Relaxed point defects in Ir2Ga (P2/m)

Each is one defect in a periodic cell, named by the atoms that it adds and removes. Nearby atoms may have rearranged, and its site needn't be the most stable one. Unless it was free, the lattice is the bulk crystal's, which may come from another functional.

One Ir vacancy (Ga16Ir31), relaxed in r2SCAN:
47
Lattice="-9.252 0 0.0019 -3.6442 5.609 -6.4968 -7.2885 0 -12.9937" pbc="T T T"
Ga -14.834 4.198 -17.407
Ga -10.223 4.263 -17.316
Ir -14.973 2.814 -15.228
Ir -10.34 2.816 -15.243
Ga -17.334 4.207 -15.078
Ga -12.583 4.236 -15.087
Ir -7.279 0 -12.952
Ir -14.228 1.404 -12.991
Ir -9.581 1.43 -13.019
Ir -16.525 2.803 -12.98
Ir -11.901 2.814 -12.996
Ir -14.226 4.217 -13.02
Ir -9.616 4.213 -12.942
Ga -11.19 1.411 -10.91
Ga -11.2 4.192 -10.873
Ga -6.544 4.198 -10.914
Ga -6.579 1.346 -10.819
Ir -13.492 2.799 -10.754
Ir -13.529 0 -10.743
Ir -8.905 0 -10.72
Ir -8.842 2.807 -10.748
Ir -11.342 0 -8.769
Ir -11.329 2.795 -8.732
Ir -6.696 2.793 -8.747
Ga -13.69 1.402 -8.581
Ga -8.939 1.373 -8.59
Ga -13.603 4.207 -8.588
Ga -9.016 4.195 -8.58
Ir -12.917 0 -6.543
Ir -8.239 0 -6.506
Ir -10.582 1.392 -6.523
Ir -12.881 2.806 -6.483
Ir -8.257 2.795 -6.499
Ir -10.583 4.205 -6.495
Ir -5.936 4.179 -6.522
Ir -5.972 1.396 -6.445
Ga -7.556 1.417 -4.376
Ga -2.9 1.411 -4.417
Ir -9.855 0 -4.273
Ir -9.848 2.81 -4.257
Ir -5.197 2.801 -4.251
Ir -5.177 0 -4.24
Ir -7.697 0 -2.244
Ir -3.037 0 -2.246
Ga -9.959 1.402 -2.092
Ga -5.372 1.414 -2.083
Ir -4.605 0 -0.013
